Y2NiGe3 (P6/mmm)

The starting structure is a guess, made by putting other elements into another crystal's structure, and relaxing or resizing it with learned potentials.

Method
r2SCAN: meta-GGA DFT (VASP), gave the structure
PBEsol: plane-wave DFT (VASP), relaxed for itself
PET-OMat-S: machine-learned potential, relaxed for itself

Computing times, on virtual CPUs of a shared Intel Xeon server
Method | k-points | One run
r2SCAN (VASP) | 5×5×8 | not given
r2SCAN (GPAW) | 5×5×8 | 36 min on 8 CPUs
PBEsol (VASP) | 5×5×8 | not given
MS0 (VASP) | 5×5×8 | not given
PET-OMat-S | n/a | under 1 s on 1 CPU
One run is the wall time to compute the 12-atom cell from scratch, at fixed geometry with those k-points, plus any analysis of its bands, orbitals and charges, which differs between methods.

The properties listed below are for a state with no moment on Ni. The density of states is a broadened average over interpolated bands, and can be 20% or more from the value at the Fermi level itself. The k-mesh alone can make changes of about 3% in the density of states, so its trend here is hardly resolved.

Structure
The crystal is hexagonal (P6/mmm). Its primitive cell in POSCAR format:
Y2NiGe3
1.0
0 -7.062 4.0773
0 7.062 4.0773
-4.08 0 0
Ni Ge Y
2 6 4
Direct
0.3333 0.6667 0.5
0.6667 0.3333 0.5
0.1735 0.3469 0.5
0.8265 0.6531 0.5
0.8265 0.1735 0.5
0.1735 0.8265 0.5
0.6531 0.8265 0.5
0.3469 0.1735 0.5
0 0 0
0.5 0 0
0.5 0.5 0
0 0.5 0

Stability
At 0 K, PET-OMat-S finds no imaginary vibration in a supercell of 24 atoms.

Properties
Method | Formation energy (eV/atom) | Volume per atom (Å³) | Bulk modulus (GPa) | Density of states within 0.4 eV of E_F (states/eV per atom)
r2SCAN | −0.839 | 19.58 | n/a | 0.35
PBEsol | −0.822 | 19.07 | n/a | 0.39
PET-OMat-S | −0.761 | 19.80 | 90 | n/a

It has no band gap in r2SCAN, and the states at the Fermi level are mainly Y d and Ni d.